Relaxed crystal structures

Zr4C3 (C2/m), relaxed in r2SCAN:
{"group": "C2/m", "cell": {"a": 12.28, "b": 3.346, "c": 5.714, "beta": 117.28}, "sites": [["Zr", "4i", 0.1315, 0, 0.4599], ["Zr", "4i", 0.3724, 0, 0.0297], ["C", "2a", 0, 0, 0], ["C", "4i", 0.2598, 0, 0.2652]]}
